Relaxed structures from a DFT study of the etch step (*Si)2(*SiH)SiH + H2(g) → (*Si)2SiH2 + *SiH2 (H2 breaking the Si-Si dimer bond) on Si(100)-(2×1), with one H on each dimer atom

They can include metastable forms and reference structures, such as a clean host or a free molecule. Learned potentials proposed many of the starting structures, and made any amorphous part.

A slab (H26Si56), relaxed in r2SCAN+rVV10 with the first 32 atoms held:
82
Lattice="10.8715 0 0 0 10.8715 0 0 0 27.5" pbc="T T F"
H 0.806 0.806 6.005
H 6.239 0.804 6
H 1.912 1.912 6.005
H 7.35 1.914 6
H 3.524 3.524 6.005
H 8.957 3.522 6
H 4.63 4.63 6.005
H 10.068 4.632 6
H 0.804 6.239 6
H 6.242 6.242 6.005
H 7.348 7.348 6.005
H 1.914 7.35 6
H 3.522 8.957 6
H 8.959 8.959 6.005
H 4.632 10.068 6
H 10.066 10.066 6.005
Si 0 0 6.928
Si 5.436 0 6.928
Si 2.718 2.718 6.928
Si 8.154 2.718 6.928
Si 0 5.436 6.928
Si 5.436 5.436 6.928
Si 2.718 8.154 6.928
Si 8.154 8.154 6.928
Si 4.077 1.359 8.287
Si 9.513 1.359 8.287
Si 1.359 4.077 8.287
Si 6.795 4.077 8.287
Si 4.077 6.795 8.287
Si 9.513 6.795 8.287
Si 1.359 9.513 8.287
Si 6.795 9.513 8.287
Si 8.13 0.023 9.643
Si 5.459 2.695 9.643
Si 10.848 2.741 9.643
Si 8.177 5.412 9.643
Si 2.695 5.459 9.643
Si 0.023 8.13 9.643
Si 5.412 8.177 9.643
Si 2.741 10.848 9.643
Si 1.359 1.359 10.917
Si 4.077 4.077 10.917
Si 6.795 6.795 10.917
Si 9.513 9.512 10.917
Si 6.795 1.359 11.084
Si 9.513 4.077 11.084
Si 1.359 6.795 11.084
Si 4.077 9.513 11.084
Si 0 0 12.232
Si 2.718 2.718 12.232
Si 5.436 5.436 12.232
Si 8.154 8.154 12.232
Si 5.436 0 12.485
Si 8.154 2.718 12.485
Si 0 5.436 12.485
Si 2.718 8.154 12.485
Si 9.59 1.282 13.725
Si 4 1.436 13.725
Si 1.436 4 13.725
Si 6.717 4.154 13.724
Si 4.154 6.717 13.725
Si 9.435 6.872 13.725
Si 6.872 9.435 13.725
Si 1.282 9.589 13.725
Si 2.21 0.507 14.944
Si 0.507 2.21 14.943
Si 4.928 3.225 14.944
Si 3.225 4.928 14.944
Si 7.646 5.943 14.943
Si 5.943 7.646 14.944
Si 10.364 8.661 14.944
Si 8.661 10.364 14.944
H 2.588 0.129 16.338
H 0.129 2.587 16.338
H 5.307 2.847 16.338
H 2.848 5.306 16.338
H 8.024 5.564 16.337
H 5.565 8.024 16.338
H 10.742 8.283 16.338
H 8.283 10.742 16.338
H 0.335 5.373 21.234
H 10.517 5.642 21.29

A slab (H26Si56), relaxed in r2SCAN+rVV10 with the first 32 atoms held:
82
Lattice="10.8715 0 0 0 10.8715 0 0 0 27.5" pbc="T T F"
H 0.806 0.806 6.005
H 6.239 0.804 6
H 1.912 1.912 6.005
H 7.35 1.914 6
H 3.524 3.524 6.005
H 8.957 3.522 6
H 4.63 4.63 6.005
H 10.068 4.632 6
H 0.804 6.239 6
H 6.242 6.242 6.005
H 7.348 7.348 6.005
H 1.914 7.35 6
H 3.522 8.957 6
H 8.959 8.959 6.005
H 4.632 10.068 6
H 10.066 10.066 6.005
Si 0 0 6.928
Si 5.436 0 6.928
Si 2.718 2.718 6.928
Si 8.154 2.718 6.928
Si 0 5.436 6.928
Si 5.436 5.436 6.928
Si 2.718 8.154 6.928
Si 8.154 8.154 6.928
Si 4.077 1.359 8.287
Si 9.513 1.359 8.287
Si 1.359 4.077 8.287
Si 6.795 4.077 8.287
Si 4.077 6.795 8.287
Si 9.513 6.795 8.287
Si 1.359 9.513 8.287
Si 6.795 9.513 8.287
Si 8.13 0.024 9.643
Si 5.46 2.695 9.643
Si 10.848 2.741 9.643
Si 8.177 5.412 9.643
Si 2.695 5.459 9.643
Si 0.023 8.131 9.643
Si 5.413 8.176 9.643
Si 2.741 10.848 9.643
Si 1.358 1.359 10.917
Si 4.078 4.077 10.917
Si 6.794 6.793 10.917
Si 9.513 9.514 10.917
Si 6.796 1.361 11.085
Si 9.511 4.075 11.085
Si 1.358 6.794 11.083
Si 4.077 9.513 11.083
Si 10.87 0.001 12.235
Si 2.718 2.718 12.23
Si 5.437 5.434 12.235
Si 8.153 8.154 12.23
Si 5.437 0.001 12.483
Si 8.153 2.718 12.491
Si 10.87 5.435 12.483
Si 2.718 8.154 12.482
Si 9.588 1.281 13.733
Si 4 1.436 13.722
Si 1.435 4 13.721
Si 6.718 4.155 13.733
Si 4.153 6.719 13.723
Si 9.434 6.871 13.722
Si 6.872 9.436 13.722
Si 1.283 9.588 13.723
Si 2.214 0.504 14.941
Si 0.514 2.208 14.942
Si 4.921 3.228 14.942
Si 3.221 4.932 14.941
Si 7.644 5.95 14.945
Si 5.941 7.65 14.941
Si 10.366 8.657 14.94
Si 8.662 10.357 14.946
H 2.592 0.128 16.335
H 0.152 2.587 16.34
H 5.283 2.849 16.34
H 2.842 5.308 16.335
H 8.023 5.588 16.342
H 5.563 8.03 16.335
H 10.744 8.277 16.334
H 8.284 10.719 16.342
H 7.782 2.75 16.803
H 8.523 2.688 16.787

A slab (H26Si56), relaxed in r2SCAN+rVV10 with the first 32 atoms held:
82
Lattice="10.8715 0 0 0 10.8715 0 0 0 27.5" pbc="T T F"
H 0.806 0.806 6.005
H 6.239 0.804 6
H 1.912 1.912 6.005
H 7.35 1.914 6
H 3.524 3.524 6.005
H 8.957 3.522 6
H 4.63 4.63 6.005
H 10.068 4.632 6
H 0.804 6.239 6
H 6.242 6.242 6.005
H 7.348 7.348 6.005
H 1.914 7.35 6
H 3.522 8.957 6
H 8.959 8.959 6.005
H 4.632 10.068 6
H 10.066 10.066 6.005
Si 0 0 6.928
Si 5.436 0 6.928
Si 2.718 2.718 6.928
Si 8.154 2.718 6.928
Si 0 5.436 6.928
Si 5.436 5.436 6.928
Si 2.718 8.154 6.928
Si 8.154 8.154 6.928
Si 4.077 1.359 8.287
Si 9.513 1.359 8.287
Si 1.359 4.077 8.287
Si 6.795 4.077 8.287
Si 4.077 6.795 8.287
Si 9.513 6.795 8.287
Si 1.359 9.513 8.287
Si 6.795 9.513 8.287
Si 8.131 0.023 9.644
Si 5.459 2.694 9.643
Si 10.848 2.742 9.644
Si 8.177 5.413 9.643
Si 2.694 5.459 9.643
Si 0.024 8.129 9.643
Si 5.412 8.178 9.643
Si 2.74 10.849 9.644
Si 1.358 1.359 10.918
Si 4.076 4.076 10.918
Si 6.795 6.795 10.915
Si 9.512 9.512 10.915
Si 6.794 1.36 11.085
Si 9.512 4.076 11.083
Si 1.359 6.795 11.084
Si 4.077 9.514 11.085
Si -0.001 0 12.231
Si 2.717 2.719 12.236
Si 5.437 5.436 12.23
Si 8.154 8.153 12.231
Si 5.435 0.002 12.486
Si 8.153 2.718 12.485
Si 0 5.435 12.486
Si 2.718 8.154 12.485
Si 9.59 1.28 13.723
Si 4 1.436 13.729
Si 1.435 4.001 13.731
Si 6.717 4.155 13.722
Si 4.155 6.719 13.723
Si 9.436 6.87 13.725
Si 6.873 9.435 13.725
Si 1.281 9.589 13.724
Si 2.208 0.506 14.946
Si 0.503 2.209 14.946
Si 4.93 3.227 14.946
Si 3.228 4.932 14.946
Si 7.646 5.942 14.944
Si 5.944 7.646 14.944
Si 10.364 8.662 14.943
Si 8.66 10.365 14.944
H 2.582 0.118 16.338
H 0.113 2.581 16.339
H 5.32 2.854 16.337
H 2.853 5.32 16.338
H 8.021 5.562 16.338
H 5.566 8.023 16.338
H 10.742 8.288 16.338
H 8.281 10.744 16.337
H 2.907 3.025 17.936
H 2.51 2.399 17.962

A slab (H26Si56), relaxed in r2SCAN+rVV10 with the first 32 atoms held:
82
Lattice="10.8715 0 0 0 10.8715 0 0 0 27.5" pbc="T T F"
H 0.806 0.806 6.005
H 6.239 0.804 6
H 1.912 1.912 6.005
H 7.35 1.914 6
H 3.524 3.524 6.005
H 8.957 3.522 6
H 4.63 4.63 6.005
H 10.068 4.632 6
H 0.804 6.239 6
H 6.242 6.242 6.005
H 7.348 7.348 6.005
H 1.914 7.35 6
H 3.522 8.957 6
H 8.959 8.959 6.005
H 4.632 10.068 6
H 10.066 10.066 6.005
Si 0 0 6.928
Si 5.436 0 6.928
Si 2.718 2.718 6.928
Si 8.154 2.718 6.928
Si 0 5.436 6.928
Si 5.436 5.436 6.928
Si 2.718 8.154 6.928
Si 8.154 8.154 6.928
Si 4.077 1.359 8.287
Si 9.513 1.359 8.287
Si 1.359 4.077 8.287
Si 6.795 4.077 8.287
Si 4.077 6.795 8.287
Si 9.513 6.795 8.287
Si 1.359 9.513 8.287
Si 6.795 9.513 8.287
Si 8.13 0.023 9.643
Si 5.459 2.695 9.643
Si 10.848 2.741 9.643
Si 8.177 5.412 9.643
Si 2.694 5.459 9.643
Si 0.023 8.131 9.643
Si 5.412 8.177 9.643
Si 2.741 10.848 9.643
Si 1.359 1.359 10.916
Si 4.077 4.077 10.916
Si 6.795 6.795 10.917
Si 9.513 9.513 10.917
Si 6.795 1.359 11.084
Si 9.513 4.077 11.084
Si 1.359 6.795 11.084
Si 4.077 9.513 11.084
Si 0 0 12.232
Si 2.718 2.718 12.232
Si 5.436 5.436 12.231
Si 8.153 8.154 12.232
Si 5.436 0 12.485
Si 8.154 2.718 12.485
Si 0 5.436 12.485
Si 2.718 8.154 12.485
Si 9.59 1.282 13.725
Si 4 1.436 13.724
Si 1.436 3.999 13.724
Si 6.717 4.154 13.724
Si 4.154 6.717 13.724
Si 9.435 6.872 13.725
Si 6.872 9.435 13.725
Si 1.282 9.59 13.725
Si 2.211 0.508 14.944
Si 0.508 2.21 14.944
Si 4.929 3.225 14.944
Si 3.226 4.928 14.943
Si 7.646 5.943 14.944
Si 5.943 7.646 14.944
Si 10.364 8.661 14.943
Si 8.661 10.364 14.944
H 2.589 0.13 16.338
H 0.13 2.589 16.338
H 5.31 2.843 16.336
H 2.843 5.31 16.335
H 8.024 5.564 16.338
H 5.565 8.023 16.338
H 10.742 8.283 16.338
H 8.283 10.742 16.338
H 3.908 4.412 18.845
H 4.404 3.934 19.122

A slab (H26Si56), relaxed in r2SCAN+rVV10 with the first 32 atoms held:
82
Lattice="10.8715 0 0 0 10.8715 0 0 0 27.5" pbc="T T F"
H 0.806 0.806 6.006
H 6.239 0.804 6
H 1.912 1.912 6.006
H 7.35 1.914 6
H 3.524 3.524 6.006
H 8.957 3.522 6
H 4.63 4.63 6.006
H 10.068 4.632 6
H 0.804 6.239 6
H 6.242 6.242 6.006
H 7.348 7.348 6.006
H 1.914 7.35 6
H 3.522 8.957 6
H 8.959 8.959 6.006
H 4.632 10.068 6
H 10.066 10.066 6.006
Si 0 0 6.928
Si 5.436 0 6.928
Si 2.718 2.718 6.928
Si 8.154 2.718 6.928
Si 0 5.436 6.928
Si 5.436 5.436 6.928
Si 2.718 8.154 6.928
Si 8.154 8.154 6.928
Si 4.077 1.359 8.287
Si 9.513 1.359 8.287
Si 1.359 4.077 8.287
Si 6.795 4.077 8.287
Si 4.077 6.795 8.287
Si 9.513 6.795 8.287
Si 1.359 9.513 8.287
Si 6.795 9.513 8.287
Si 8.131 0.023 9.642
Si 5.461 2.693 9.645
Si 10.867 2.734 9.644
Si 8.159 5.42 9.644
Si 2.692 5.462 9.645
Si 0.023 8.131 9.642
Si 5.42 8.159 9.644
Si 2.734 10.867 9.644
Si 4.077 4.077 10.915
Si 9.513 9.513 10.915
Si 1.385 1.386 10.963
Si 9.513 4.077 11.041
Si 6.769 6.768 10.962
Si 4.077 9.513 11.041
Si 6.798 1.356 11.084
Si 1.356 6.798 11.084
Si 0.004 0.004 12.232
Si 8.15 8.15 12.232
Si 2.76 2.76 12.299
Si 5.394 5.394 12.299
Si 8.183 2.727 12.452
Si 10.842 5.427 12.452
Si 2.726 8.183 12.452
Si 5.427 10.843 12.452
Si 9.591 1.285 13.718
Si 4.031 1.395 13.732
Si 1.395 4.031 13.732
Si 6.759 4.123 13.732
Si 4.123 6.759 13.732
Si 9.434 6.868 13.718
Si 6.869 9.434 13.718
Si 1.285 9.591 13.718
Si 2.211 0.504 14.946
Si 0.504 2.212 14.946
Si 7.649 5.942 14.946
Si 5.942 7.649 14.946
Si 10.363 8.662 14.931
Si 8.662 10.363 14.93
Si 5.53 2.624 15.059
Si 2.622 5.531 15.06
H 6.506 1.649 15.631
H 1.646 6.508 15.628
H 4.862 3.293 16.206
H 3.289 4.865 16.209
H 2.575 0.123 16.343
H 0.123 2.575 16.344
H 8.03 5.578 16.343
H 5.578 8.031 16.343
H 10.727 8.298 16.331
H 8.297 10.728 16.33
